Relaxed point defects in Ba2GaSe4 (P21/c)

Each is one defect in a periodic cell, named by the atoms that it adds and removes. Nearby atoms may have rearranged, and its site needn't be the most stable one. Unless it was free, the lattice is the bulk crystal's, which may come from another functional.

Ba in place of one Se atom (Ba33Ga16Se63, charge -4), loosely relaxed in r2SCAN+rVV10:
112
Lattice="0 -12.8757 0 -13.2289 0 0.0012 5.1139 0 -19.9756" pbc="T T T"
Se 3.638 -4.878 -19.75
Se -0.109 -1.607 -19.708
Se 3.661 -11.32 -19.628
Se -0.087 -8.066 -19.616
Ba 3.229 -8.036 -19.112
Ba 0.174 -4.832 -19.088
Ba 3.245 -1.707 -19.136
Ba 0.317 -11.311 -18.736
Ga -6.054 -7.514 -18.182
Ga -3.513 -10.764 -17.963
Ga -3.527 -4.278 -18.01
Ga -6.039 -1.126 -18.021
Se -3.769 -8.312 -17.695
Se -3.79 -1.889 -17.575
Se -5.777 -11.574 -17.47
Se -5.726 -5.192 -17.463
Se -7.862 -8.171 -16.774
Se -7.89 -1.752 -16.746
Se 1.89 -9.42 -16.504
Se 1.795 -6.155 -16.546
Se 1.746 -3.555 -16.541
Se 1.729 -0.434 -16.537
Se -1.939 -4.92 -16.377
Se -1.956 -11.227 -16.234
Ba -8.872 -11.444 -16.125
Ba -8.562 -4.858 -15.984
Ba -0.797 -8.014 -15.807
Ba -0.984 -1.776 -15.703
Ba -5.371 -8.266 -14.917
Ba -4.535 -12.002 -14.349
Ba -4.394 -4.583 -14.178
Ba 3.041 -1.782 -13.914
Ba 3.286 -8.173 -13.811
Se -7.102 -10.205 -13.391
Se -7.084 -6.249 -13.354
Se -3.501 -1.82 -13.369
Se -7.256 -0.524 -13.353
Se -7.205 -3.015 -13.347
Se 2.412 -11.453 -13.248
Se 2.402 -5.008 -13.145
Se 0.12 -8.451 -12.637
Ga -2.402 -7.743 -12.351
Se -1.747 -5.241 -12.364
Se 0.243 -2 -12.43
Se -1.805 -11.599 -12.312
Ga 0.49 -10.797 -12.058
Ga 0.471 -4.428 -11.927
Ga -1.894 -1.078 -11.808
Ba -5.787 -8.136 -10.859
Ba -8.794 -11.429 -10.812
Ba -8.767 -4.878 -10.77
Ba -5.663 -1.69 -10.748
Se -9.108 -8.17 -10.401
Se -5.458 -11.337 -10.177
Se -5.445 -4.894 -10.208
Se -9.087 -1.716 -10.218
Se -2.632 -8.06 -9.859
Se 1.018 -11.17 -9.706
Se 1.029 -4.722 -9.581
Se -2.498 -1.576 -9.58
Ba 0.717 -7.958 -9.416
Ba 0.886 -1.51 -9.166
Ba -2.33 -11.187 -8.956
Ba -2.327 -4.855 -9.034
Ga -8.636 -8.498 -8.047
Ga -6.05 -5.305 -7.951
Ga -6.056 -11.754 -7.918
Ga -8.586 -2.047 -7.895
Se -6.39 -7.699 -7.604
Se -8.291 -10.878 -7.477
Se -6.334 -1.26 -7.51
Se -8.27 -4.454 -7.43
Se -10.566 -7.902 -6.893
Se -0.841 -9.176 -6.577
Se -0.829 -6.78 -6.599
Se -10.445 -1.44 -6.633
Se -0.746 -0.275 -6.467
Se -4.389 -4.744 -6.36
Se -0.761 -2.677 -6.447
Se -4.403 -11.171 -6.314
Ba -11.209 -4.754 -6.054
Ba -11.199 -11.096 -6.043
Ba -3.744 -7.96 -5.648
Ba -3.676 -1.523 -5.597
Ba -7.055 -11.107 -4.206
Ba -7.083 -4.765 -4.22
Ba 0.506 -7.93 -3.801
Ba 0.807 -1.463 -3.717
Se -6.225 -1.493 -3.593
Se -9.813 -9.269 -3.508
Se -6.2 -7.945 -3.511
Se -9.802 -6.617 -3.51
Se -0.286 -4.691 -3.458
Se -9.829 -12.41 -3.422
Se -9.856 -3.425 -3.447
Se -0.289 -11.084 -3.343
Se -2.407 -7.684 -2.472
Se -2.332 -1.223 -2.481
Se -4.325 -4.443 -2.399
Se -4.374 -10.965 -2.176
Ga -2.085 -5.263 -2.052
Ga -4.586 -2.047 -1.97
Ga -2.084 -11.704 -1.947
Ga -4.595 -8.572 -1.889
Ba -8.399 -1.513 -1.156
Ba -8.281 -7.973 -0.968
Ba -11.423 -4.744 -0.975
Ba -11.379 -11.124 -0.905
Se -11.755 -7.923 -0.427
Se -11.698 -1.49 -0.35
Se -8.11 -4.744 -0.282
Se -8.023 -11.208 -0.211

Ba in place of one Se atom (Ba33Ga16Se63, charge +3, atomic moments summing to 0.4 μB), relaxed in r2SCAN+rVV10:
112
Lattice="0 -12.8757 0 -13.2289 0 0.0012 5.1139 0 -19.9756" pbc="T T T"
Se -0.072 -8.069 -19.671
Se 3.625 -11.366 -19.61
Se 3.629 -4.923 -19.639
Se -0.029 -1.637 -19.621
Ba 3.284 -8.142 -19.358
Ba 3.393 -1.695 -19.195
Ba 0.229 -11.317 -19.002
Ba 0.231 -4.86 -19.024
Ga -6.029 -7.589 -18.288
Ga -3.456 -10.818 -17.988
Ga -3.471 -4.388 -17.99
Ga -5.999 -1.164 -17.86
Se -3.754 -8.372 -17.732
Se -5.687 -5.328 -17.388
Se -3.804 -2.033 -17.424
Se -5.673 -11.614 -17.347
Se -7.874 -8.235 -16.892
Se 1.844 -9.337 -16.499
Se 1.848 -6.948 -16.506
Se 1.794 -2.903 -16.465
Se -7.839 -1.76 -16.517
Se 1.785 -0.511 -16.459
Se -1.795 -4.956 -16.389
Ba -8.747 -11.411 -16.274
Se -1.814 -11.277 -16.328
Ba -8.739 -4.933 -16.294
Ba -0.998 -8.1 -15.734
Ba -1.088 -1.69 -15.642
Ba -5.442 -8.161 -15.069
Ba -4.277 -4.503 -14.38
Ba -4.274 -11.775 -14.271
Ba 3.167 -8.166 -13.669
Ba 3.178 -1.73 -13.672
Se -7.264 -3.775 -13.568
Se -7.271 -12.542 -13.534
Se -3.626 -1.727 -13.395
Se 2.389 -11.4 -13.303
Se -7.163 -10.154 -13.343
Se -7.175 -6.161 -13.34
Se 2.354 -4.993 -13.311
Se 0.132 -8.463 -12.575
Se 0.178 -2.031 -12.501
Se -1.811 -5.222 -12.411
Se -1.74 -11.605 -12.288
Ga 0.522 -10.842 -11.99
Ga -2.083 -7.602 -12.033
Ga 0.473 -4.437 -12.013
Ga -1.95 -1.098 -11.815
Ba -5.761 -1.661 -10.855
Ba -8.921 -11.374 -10.665
Ba -8.945 -4.912 -10.676
Ba -5.8 -8.092 -10.642
Se -5.502 -11.313 -10.251
Se -9.142 -8.149 -10.302
Se -5.533 -4.858 -10.252
Se -9.126 -1.711 -10.33
Se -2.629 -8.057 -9.784
Se 1.036 -11.191 -9.658
Se 0.979 -4.765 -9.679
Se -2.59 -1.583 -9.617
Ba 0.794 -7.984 -9.241
Ba 0.815 -1.546 -9.192
Ba -2.381 -4.793 -9.008
Ba -2.351 -11.243 -8.947
Ga -6.058 -11.734 -7.976
Ga -6.081 -5.233 -7.972
Ga -8.583 -2.018 -7.953
Ga -8.614 -8.487 -7.921
Se -6.344 -1.243 -7.599
Se -6.406 -7.623 -7.521
Se -8.283 -10.869 -7.436
Se -8.304 -4.405 -7.446
Se -10.488 -7.89 -6.663
Se -10.444 -1.439 -6.664
Se -0.838 -6.758 -6.582
Se -0.853 -9.155 -6.549
Se -0.826 -2.703 -6.478
Se -0.801 -0.308 -6.49
Se -4.389 -11.157 -6.393
Se -4.377 -4.709 -6.411
Ba -11.29 -11.155 -6.212
Ba -11.3 -4.689 -6.217
Ba -3.743 -7.95 -5.652
Ba -3.732 -1.507 -5.605
Ba -6.913 -11.19 -4.303
Ba -6.909 -4.705 -4.322
Ba 0.611 -7.922 -3.836
Ba 0.618 -1.473 -3.748
Se -6.257 -7.95 -3.578
Se -9.854 -9.996 -3.471
Se -9.834 -5.885 -3.499
Se -9.84 -3.49 -3.464
Se -6.264 -1.501 -3.504
Se -9.834 -12.39 -3.448
Se -0.224 -11.089 -3.299
Se -0.226 -4.666 -3.346
Se -2.395 -7.624 -2.557
Se -2.361 -1.224 -2.464
Se -4.317 -10.905 -2.293
Se -4.321 -4.452 -2.31
Ga -2.072 -11.705 -1.997
Ga -4.602 -8.51 -1.969
Ga -2.076 -5.232 -2.028
Ga -4.588 -2.065 -1.919
Ba -8.275 -7.993 -1.086
Ba -8.274 -1.562 -0.923
Ba -11.456 -11.194 -0.755
Ba -11.47 -4.701 -0.804
Se -11.691 -7.936 -0.543
Se -8.054 -11.231 -0.257
Se -8.09 -4.799 -0.261
Se -11.642 -1.507 -0.206

Ba in place of one Se atom (Ba33Ga16Se63, charge +1, atomic moments summing to 0.6 μB), loosely relaxed in r2SCAN+rVV10:
112
Lattice="0 -12.8757 0 -13.2289 0 0.0012 5.1139 0 -19.9756" pbc="T T T"
Se -0.048 -8.062 -19.683
Se 3.621 -11.362 -19.607
Se 3.623 -4.927 -19.632
Se -0.027 -1.628 -19.645
Ba 3.305 -8.136 -19.318
Ba 3.376 -1.694 -19.226
Ba 0.225 -11.304 -18.954
Ba 0.219 -4.858 -18.974
Ga -6.023 -7.584 -18.247
Ga -3.465 -10.807 -17.974
Ga -3.489 -4.364 -17.962
Ga -5.998 -1.164 -17.925
Se -3.738 -8.362 -17.738
Se -3.777 -1.983 -17.516
Se -5.68 -11.622 -17.368
Se -5.687 -5.309 -17.361
Se -7.864 -8.235 -16.872
Se -7.874 -1.764 -16.669
Se 1.837 -9.332 -16.481
Se 1.843 -6.939 -16.491
Se 1.792 -2.904 -16.473
Se 1.784 -0.51 -16.464
Se -1.846 -11.269 -16.298
Se -1.837 -4.934 -16.348
Ba -8.704 -4.91 -16.161
Ba -8.702 -11.432 -16.137
Ba -1.013 -8.078 -15.6
Ba -1.1 -1.687 -15.6
Ba -5.393 -8.136 -15.001
Ba -4.349 -11.746 -14.192
Ba -4.28 -4.581 -14.187
Ba 3.203 -1.737 -13.661
Ba 3.18 -8.174 -13.633
Se -7.232 -3.579 -13.45
Se -7.263 -12.779 -13.433
Se -7.168 -10.085 -13.361
Se -7.199 -6.173 -13.351
Se -3.609 -1.729 -13.414
Se 2.381 -11.424 -13.31
Se 2.358 -4.987 -13.299
Se 0.106 -8.448 -12.528
Se 0.208 -2.026 -12.477
Se -1.748 -5.302 -12.407
Se -1.726 -11.629 -12.305
Ga -2.426 -7.808 -12.281
Ga 0.522 -10.79 -12.011
Ga 0.454 -4.447 -12.005
Ga -1.937 -1.118 -11.827
Ba -5.779 -1.662 -10.883
Ba -8.882 -11.37 -10.732
Ba -5.787 -8.1 -10.735
Ba -8.913 -4.895 -10.714
Se -9.158 -8.139 -10.306
Se -5.528 -4.86 -10.255
Se -9.15 -1.696 -10.276
Se -5.494 -11.314 -10.247
Se -2.651 -8.06 -9.818
Se 1.052 -11.178 -9.666
Se 1.024 -4.739 -9.656
Se -2.59 -1.587 -9.623
Ba 0.721 -7.963 -9.297
Ba 0.813 -1.528 -9.194
Ba -2.364 -4.845 -9.097
Ba -2.348 -11.203 -8.992
Ga -6.053 -11.73 -7.984
Ga -8.633 -8.478 -7.95
Ga -6.068 -5.258 -7.986
Ga -8.594 -2.019 -7.932
Se -6.353 -1.235 -7.591
Se -8.281 -10.863 -7.452
Se -6.416 -7.639 -7.548
Se -8.288 -4.409 -7.443
Se -10.516 -7.893 -6.693
Se -0.833 -6.753 -6.572
Se -10.452 -1.444 -6.628
Se -0.843 -9.148 -6.536
Se -0.817 -2.695 -6.477
Se -0.797 -0.299 -6.486
Se -4.377 -11.163 -6.396
Se -4.358 -4.715 -6.432
Ba -11.287 -11.141 -6.252
Ba -11.297 -4.7 -6.248
Ba -3.74 -7.949 -5.711
Ba -3.725 -1.51 -5.654
Ba -6.904 -11.184 -4.322
Ba -6.894 -4.72 -4.34
Ba 0.62 -7.917 -3.833
Ba 0.632 -1.472 -3.752
Se -6.234 -7.954 -3.586
Se -9.828 -12.363 -3.47
Se -9.846 -9.971 -3.482
Se -9.823 -5.907 -3.501
Se -9.831 -3.513 -3.478
Se -6.253 -1.51 -3.533
Se -0.221 -11.087 -3.296
Se -0.22 -4.665 -3.331
Se -2.378 -7.633 -2.562
Se -2.365 -1.214 -2.502
Se -4.325 -10.915 -2.275
Se -4.327 -4.465 -2.289
Ga -2.07 -11.697 -1.986
Ga -4.577 -8.516 -1.973
Ga -2.073 -5.242 -2.012
Ga -4.581 -2.07 -1.938
Ba -8.259 -7.991 -1.075
Ba -8.269 -1.562 -0.947
Ba -11.449 -11.177 -0.752
Ba -11.463 -4.698 -0.785
Se -11.68 -7.923 -0.521
Se -11.628 -1.491 -0.295
Se -8.046 -11.231 -0.249
Se -8.088 -4.802 -0.241

Ga in place of one Ba atom (Ba31Ga17Se64, charge +1), relaxed in r2SCAN+rVV10:
112
Lattice="0 -12.8757 0 -13.2289 0 0.0012 5.1139 0 -19.9756" pbc="T T T"
Se -0.083 -1.641 -19.657
Se 3.547 -11.366 -19.635
Se -0.076 -8.094 -19.646
Se 3.556 -4.938 -19.627
Ba 3.35 -8.152 -19.176
Ba 3.323 -1.699 -19.248
Ba 0.176 -4.887 -19.022
Ba 0.18 -11.317 -18.949
Ga -3.552 -4.367 -18.051
Ga -6.082 -1.173 -18.027
Ga -3.705 -10.795 -17.895
Ga -6.075 -7.65 -17.911
Se -3.818 -8.398 -17.627
Se -3.851 -1.99 -17.636
Se -5.873 -11.676 -17.542
Se -5.765 -5.242 -17.468
Se -7.931 -1.763 -16.702
Se 1.702 -9.347 -16.457
Se -7.898 -8.251 -16.535
Se 1.688 -6.948 -16.495
Se -1.871 -4.936 -16.451
Se 1.76 -2.864 -16.486
Se 1.717 -0.469 -16.472
Ba -8.745 -4.915 -16.269
Ba -8.688 -11.41 -16.153
Se -2.142 -11.421 -16.111
Ba -1.176 -1.791 -15.767
Ba -1.241 -8.109 -15.684
Ba -4.399 -4.9 -14.384
Ga -3.525 -11.809 -14.129
Ba 3.167 -8.031 -13.774
Ba 3.249 -1.694 -13.755
Se -5.626 -10.691 -13.723
Se -3.704 -1.371 -13.654
Se -3.714 -8.093 -13.622
Se -7.308 -6.071 -13.495
Se -7.26 -3.676 -13.484
Se -7.187 -12.503 -13.382
Se 2.46 -11.315 -13.306
Se 2.316 -4.892 -13.326
Se 0.177 -8.326 -12.577
Se 0.17 -1.93 -12.589
Se -1.824 -5.102 -12.359
Se -1.847 -11.485 -12.293
Ga 0.524 -10.699 -12.11
Ga -2.078 -7.512 -11.998
Ga 0.432 -4.339 -12.031
Ga -1.99 -1.043 -11.962
Ba -5.676 -8.099 -10.997
Ba -5.765 -1.597 -10.975
Ba -8.9 -4.915 -10.753
Ba -8.905 -11.395 -10.647
Se -9.082 -8.187 -10.42
Se -5.515 -4.838 -10.297
Se -9.156 -1.716 -10.346
Se -5.551 -11.259 -10.156
Se 0.916 -11.176 -9.77
Se -2.597 -1.548 -9.756
Se -2.576 -7.994 -9.736
Se 0.995 -4.728 -9.704
Ba 0.782 -7.961 -9.268
Ba 0.795 -1.526 -9.246
Ba -2.389 -4.768 -9.015
Ba -2.436 -11.188 -8.928
Ga -8.569 -8.494 -8.024
Ga -6.078 -5.3 -8.04
Ga -8.588 -2.062 -7.978
Ga -6.099 -11.745 -7.924
Se -6.33 -7.699 -7.69
Se -6.346 -1.281 -7.647
Se -8.305 -4.456 -7.486
Se -8.317 -10.866 -7.403
Se -10.449 -7.901 -6.752
Se -10.455 -1.456 -6.689
Se -0.842 -9.148 -6.521
Se -0.824 -6.753 -6.528
Se -0.852 -2.719 -6.539
Se -0.835 -0.323 -6.525
Se -4.422 -4.744 -6.424
Se -4.418 -11.193 -6.321
Ba -11.303 -4.722 -6.268
Ba -11.313 -11.147 -6.224
Ba -3.766 -7.954 -5.626
Ba -3.772 -1.548 -5.624
Ba -6.947 -11.175 -4.275
Ba -6.958 -4.754 -4.319
Ba 0.577 -1.516 -3.753
Ba 0.565 -7.936 -3.74
Se -9.871 -12.361 -3.485
Se -9.887 -9.965 -3.451
Se -6.303 -7.96 -3.535
Se -9.886 -5.973 -3.509
Se -9.902 -3.577 -3.505
Se -6.317 -1.531 -3.547
Se -0.302 -11.12 -3.353
Se -0.283 -4.691 -3.33
Se -2.416 -7.679 -2.48
Se -2.425 -1.225 -2.519
Se -4.392 -10.934 -2.252
Se -4.363 -4.475 -2.326
Ga -2.131 -11.708 -2.004
Ga -2.123 -5.278 -2
Ga -4.638 -8.532 -1.934
Ga -4.642 -2.083 -1.949
Ba -8.344 -1.569 -0.968
Ba -8.343 -8.038 -0.944
Ba -11.521 -11.209 -0.789
Ba -11.505 -4.782 -0.779
Se -11.736 -1.562 -0.394
Se -11.744 -7.99 -0.28
Se -8.096 -4.815 -0.321
Se -8.059 -11.271 -0.119

Ga in place of one Ba atom (Ba31Ga17Se64, charge -3), relaxed in r2SCAN+rVV10:
112
Lattice="0 -12.8757 0 -13.2289 0 0.0012 5.1139 0 -19.9756" pbc="T T T"
Se 3.536 -11.358 -19.661
Se -0.038 -8.094 -19.697
Se -0.048 -1.653 -19.722
Se 3.554 -4.934 -19.562
Ba 3.389 -8.173 -19.179
Ba 3.411 -1.645 -19.162
Ba 0.212 -11.335 -18.973
Ba 0.195 -4.881 -18.989
Ga -3.56 -10.83 -17.967
Ga -5.969 -7.615 -17.951
Ga -3.51 -4.338 -17.979
Ga -6.05 -1.173 -17.939
Se -3.766 -1.936 -17.661
Se -3.732 -8.414 -17.649
Se -5.793 -11.651 -17.381
Se -5.719 -5.228 -17.404
Se -7.816 -8.213 -16.6
Se -7.838 -1.883 -16.633
Se 1.723 -0.514 -16.551
Se 1.847 -9.356 -16.5
Se 1.703 -6.957 -16.477
Se 1.692 -2.912 -16.533
Se -1.855 -11.382 -16.383
Se -1.844 -4.941 -16.391
Ga -8.437 -10.9 -16.243
Ba -8.766 -4.952 -16.215
Ba -1.156 -8.192 -15.615
Ba -1.176 -1.711 -15.632
Ba -4.384 -11.409 -14.267
Ba -4.371 -4.925 -14.281
Ba 3.222 -1.583 -13.901
Se -7.341 -10.252 -13.665
Ba 3.145 -8.206 -13.733
Se -3.721 -8.159 -13.576
Se -7.314 -6.136 -13.48
Se -7.286 -3.736 -13.492
Se -3.699 -1.719 -13.535
Se -7.293 -12.622 -13.376
Se 2.345 -4.934 -13.405
Se 2.261 -11.389 -13.307
Se 0.199 -1.953 -12.488
Se 0.161 -8.436 -12.445
Se -1.738 -5.196 -12.406
Se -1.815 -11.59 -12.224
Ga 0.504 -4.361 -12.065
Ga -2.062 -7.575 -11.951
Ga 0.455 -10.845 -11.935
Ga -2.033 -1.115 -11.926
Ba -5.775 -8.098 -10.996
Ba -5.765 -1.622 -10.942
Ba -8.946 -11.361 -10.756
Ba -8.956 -4.898 -10.799
Se -5.559 -4.864 -10.351
Se -5.522 -11.262 -10.259
Se -9.151 -8.138 -10.345
Se -9.155 -1.702 -10.333
Se 1.051 -4.752 -9.755
Se -2.667 -8.008 -9.713
Se -2.651 -1.57 -9.69
Se 1.058 -11.183 -9.62
Ba 0.679 -7.931 -9.081
Ba -2.395 -4.775 -9.116
Ba 0.699 -1.582 -9.078
Ba -2.28 -11.208 -8.809
Ga -6.09 -5.349 -8.092
Ga -6.108 -11.72 -8.011
Ga -8.584 -8.508 -8.001
Ga -8.571 -2.051 -8.003
Se -6.323 -7.737 -7.689
Se -6.331 -1.253 -7.647
Se -8.351 -10.896 -7.474
Se -8.273 -4.457 -7.533
Se -10.41 -7.891 -6.661
Se -10.401 -1.471 -6.65
Se -0.845 -9.234 -6.545
Se -0.845 -6.051 -6.54
Se -4.464 -4.726 -6.496
Se -0.867 -3.434 -6.531
Se -0.799 -0.236 -6.546
Se -4.466 -11.155 -6.392
Ba -11.172 -4.715 -6.259
Ba -11.485 -11.153 -6.248
Ba -3.592 -7.888 -5.761
Ba -3.578 -1.565 -5.773
Ba -6.918 -4.747 -4.361
Ba -6.962 -11.183 -4.347
Ba 0.526 -7.897 -3.966
Ba 0.531 -1.535 -3.943
Se -6.231 -7.959 -3.603
Se -6.23 -1.54 -3.624
Se -9.886 -12.376 -3.486
Se -9.901 -9.977 -3.465
Se -9.84 -5.951 -3.449
Se -9.859 -3.553 -3.443
Se -0.218 -11.103 -3.279
Se -0.19 -4.68 -3.146
Se -2.367 -7.682 -2.483
Se -2.371 -1.239 -2.516
Se -4.373 -10.955 -2.323
Se -4.334 -4.508 -2.324
Ga -2.092 -11.703 -2.014
Ga -4.59 -8.561 -1.987
Ga -4.582 -2.102 -2.002
Ga -2.088 -5.289 -1.941
Ba -8.294 -8.029 -1.003
Ba -8.296 -1.57 -1.019
Ba -11.511 -11.192 -0.741
Ba -11.454 -4.744 -0.691
Se -8.094 -11.262 -0.253
Se -11.672 -7.957 -0.297
Se -8.073 -4.814 -0.26
Se -11.666 -1.513 -0.321

Ga in place of one Se atom (Ba32Ga17Se63, charge +1), loosely relaxed in r2SCAN+rVV10:
112
Lattice="0 -12.8757 0 -13.2289 0 0.0012 5.1139 0 -19.9756" pbc="T T T"
Se -3.092 -10.951 -19.955
Se -0.067 -7.998 -19.748
Se -0.073 -1.55 -19.72
Se 3.562 -11.321 -19.609
Se 3.609 -4.922 -19.636
Ba 3.216 -8.099 -19.289
Ba 3.28 -1.679 -19.336
Ba 0.188 -4.805 -19.014
Ba 0.133 -11.224 -18.923
Ga -3.506 -4.268 -18.025
Ga -6.071 -1.196 -18.021
Ga -6.026 -7.407 -17.911
Ga -3.643 -10.811 -17.676
Se -3.808 -1.9 -17.593
Se -5.772 -5.061 -17.445
Se -5.835 -11.711 -17.33
Se -8.006 -1.779 -16.859
Se -8.037 -8.163 -16.773
Se 1.69 -9.292 -16.475
Se 1.707 -6.898 -16.488
Se 1.709 -2.891 -16.543
Se 1.694 -0.501 -16.521
Se -4.368 -8.459 -16.407
Se -1.872 -4.887 -16.432
Se -1.862 -11.223 -16.206
Ba -8.801 -11.515 -16.121
Ba -8.743 -4.829 -16.087
Ba -1.171 -1.669 -15.59
Ba -1.152 -7.96 -15.348
Ga -6.466 -8.328 -14.937
Ba -4.358 -4.688 -14.272
Ba -4.396 -11.604 -14.106
Ba 3.165 -8.19 -13.671
Ba 3.054 -1.752 -13.702
Se -7.14 -10.104 -13.55
Se -6.968 -6.413 -13.627
Se -7.175 -2.974 -13.512
Se -7.2 -0.519 -13.511
Se -3.606 -1.734 -13.417
Se 2.446 -11.446 -13.337
Se 2.41 -5.001 -13.349
Se -1.707 -5.494 -12.549
Se 0.17 -2.116 -12.481
Se 0.195 -8.507 -12.419
Se -1.651 -11.672 -12.308
Ga -2.385 -8.041 -12.146
Ga 0.445 -4.536 -12.069
Ga 0.598 -10.847 -11.982
Ga -1.947 -1.157 -11.834
Ba -5.713 -8.148 -10.947
Ba -8.805 -11.424 -10.807
Ba -8.836 -4.895 -10.835
Ba -5.696 -1.707 -10.807
Se -9.098 -8.16 -10.392
Se -5.497 -4.921 -10.382
Se -5.446 -11.348 -10.324
Se -9.144 -1.723 -10.272
Se -2.633 -8.101 -9.664
Se 1.057 -4.798 -9.726
Se 1.154 -11.237 -9.648
Se -2.542 -1.629 -9.606
Ba 0.789 -8.008 -9.261
Ba -2.322 -4.897 -9.196
Ba 0.852 -1.581 -9.203
Ba -2.276 -11.253 -9.01
Ga -6.021 -11.743 -8.051
Ga -6.031 -5.304 -8.098
Ga -8.576 -8.485 -8.038
Ga -8.581 -2.052 -7.948
Se -6.342 -7.686 -7.7
Se -6.355 -1.232 -7.574
Se -8.25 -10.877 -7.539
Se -8.257 -4.459 -7.532
Se -10.415 -7.91 -6.711
Se -0.761 -6.765 -6.557
Se -10.408 -1.466 -6.602
Se -4.342 -11.179 -6.462
Se -0.763 -9.162 -6.484
Se -4.333 -4.726 -6.541
Se -0.777 -2.716 -6.475
Se -0.75 -0.319 -6.497
Ba -11.25 -4.724 -6.284
Ba -11.222 -11.153 -6.244
Ba -3.701 -7.95 -5.828
Ba -3.701 -1.534 -5.72
Ba -6.89 -11.162 -4.432
Ba -6.875 -4.7 -4.429
Ba 0.634 -7.908 -3.792
Se -6.206 -7.932 -3.688
Ba 0.649 -1.472 -3.749
Se -6.278 -1.487 -3.602
Se -9.813 -9.906 -3.457
Se -9.808 -5.925 -3.509
Se -9.816 -3.531 -3.524
Se -9.793 -12.296 -3.393
Se -0.221 -11.068 -3.283
Se -0.224 -4.665 -3.334
Se -2.376 -7.627 -2.563
Se -2.394 -1.159 -2.576
Se -4.376 -10.902 -2.279
Se -4.327 -4.426 -2.336
Ga -2.1 -11.654 -1.998
Ga -4.591 -8.496 -2.037
Ga -2.082 -5.232 -2.016
Ga -4.609 -2.024 -2.006
Ba -8.2 -7.877 -1.141
Ba -8.283 -1.434 -0.972
Ba -11.465 -4.698 -0.802
Ba -11.5 -11.136 -0.703
Se -11.651 -1.477 -0.402
Se -8.087 -4.706 -0.303
Se -11.445 -7.923 -0.208

Ga in place of one Se atom (Ba32Ga17Se63, charge +3), relaxed in r2SCAN+rVV10:
112
Lattice="0 -12.8757 0 -13.2289 0 0.0012 5.1139 0 -19.9756" pbc="T T T"
Se -6.16 -7.986 -19.932
Se -0.059 -8.067 -19.653
Se -0.086 -1.623 -19.731
Se 3.64 -11.339 -19.644
Se 3.633 -4.947 -19.634
Ba 3.301 -1.699 -19.358
Ba 3.307 -8.126 -19.254
Ba 0.262 -11.326 -19.021
Ba 0.231 -4.825 -19.04
Ga -3.463 -4.231 -18.056
Ga -6.142 -1.106 -18.094
Ga -3.398 -11.883 -18.048
Ga -5.884 -7.364 -17.676
Se -3.807 -1.737 -17.669
Se -5.732 -11.588 -17.516
Se -5.756 -4.938 -17.458
Se -7.987 -1.737 -16.855
Se -7.985 -8.079 -16.678
Se 1.742 -2.877 -16.553
Se 1.793 -9.314 -16.484
Se 1.755 -6.916 -16.483
Se 1.732 -0.487 -16.541
Se -1.837 -11.388 -16.382
Se -1.873 -4.858 -16.431
Ba -8.721 -11.497 -16.149
Ba -8.757 -4.781 -16.117
Ba -1.152 -8.11 -15.905
Se -4.427 -8.167 -15.809
Ba -1.13 -1.698 -15.606
Ga -6.575 -8.162 -14.712
Ba -4.482 -11.66 -14.355
Ba -4.5 -4.703 -14.369
Ba 3.19 -8.135 -13.67
Ba 3.031 -1.7 -13.711
Se -7.155 -10.063 -13.461
Se -7.223 -2.935 -13.502
Se -3.624 -1.768 -13.475
Se -7.236 -0.479 -13.498
Se 2.368 -11.368 -13.351
Se -7.173 -6.25 -13.446
Se 2.352 -4.962 -13.347
Se 0.105 -8.539 -12.743
Se -1.812 -5.149 -12.493
Se 0.16 -1.965 -12.457
Se -1.801 -11.602 -12.358
Ga 0.494 -4.347 -12.052
Ga 0.475 -10.938 -12.021
Ga -2.031 -1.103 -11.871
Ga -1.596 -7.329 -11.739
Ba -5.845 -8.102 -10.89
Ba -8.848 -11.412 -10.808
Ba -8.862 -4.848 -10.797
Ba -5.71 -1.675 -10.818
Se -5.478 -11.3 -10.299
Se -9.137 -8.137 -10.337
Se -5.495 -4.894 -10.304
Se -9.177 -1.7 -10.247
Se -2.634 -8.043 -9.854
Se 1.036 -11.218 -9.707
Se 0.946 -4.814 -9.739
Se -2.558 -1.571 -9.629
Ba 0.925 -8.029 -9.205
Ba 0.847 -1.574 -9.167
Ba -2.334 -11.254 -9.009
Ba -2.388 -4.756 -8.999
Ga -6.048 -11.734 -8.034
Ga -8.574 -8.502 -7.975
Ga -6.062 -5.298 -8.034
Ga -8.59 -2.049 -7.92
Se -6.334 -7.697 -7.648
Se -6.361 -1.231 -7.583
Se -8.289 -10.891 -7.528
Se -8.286 -4.46 -7.499
Se -0.827 -9.168 -6.583
Se -10.415 -7.913 -6.649
Se -0.804 -6.772 -6.614
Se -10.426 -1.49 -6.57
Se -4.366 -11.153 -6.455
Se -0.808 -2.733 -6.494
Se -0.78 -0.335 -6.506
Se -4.386 -4.745 -6.439
Ba -11.26 -11.18 -6.227
Ba -11.268 -4.73 -6.235
Ba -3.718 -7.96 -5.661
Ba -3.721 -1.52 -5.704
Ba -6.897 -11.198 -4.396
Ba -6.91 -4.757 -4.367
Ba 0.614 -7.942 -3.864
Ba 0.628 -1.507 -3.756
Se -6.22 -7.965 -3.591
Se -6.257 -1.538 -3.638
Se -9.826 -12.327 -3.522
Se -9.826 -6.008 -3.458
Se -9.852 -3.613 -3.506
Se -9.813 -9.931 -3.442
Se -0.226 -11.082 -3.347
Se -0.228 -4.718 -3.346
Se -2.394 -1.181 -2.581
Se -2.359 -7.673 -2.495
Se -4.336 -10.916 -2.316
Se -4.315 -4.472 -2.34
Ga -2.072 -11.67 -2.026
Ga -4.578 -8.533 -1.968
Ga -2.075 -5.266 -2.01
Ga -4.604 -2.07 -2.016
Ba -8.187 -7.995 -1.057
Ba -8.295 -1.581 -1.137
Ba -11.458 -11.148 -0.803
Ba -11.476 -4.782 -0.794
Se -11.65 -1.508 -0.447
Se -8.04 -11.292 -0.268
Se -8.07 -4.775 -0.294
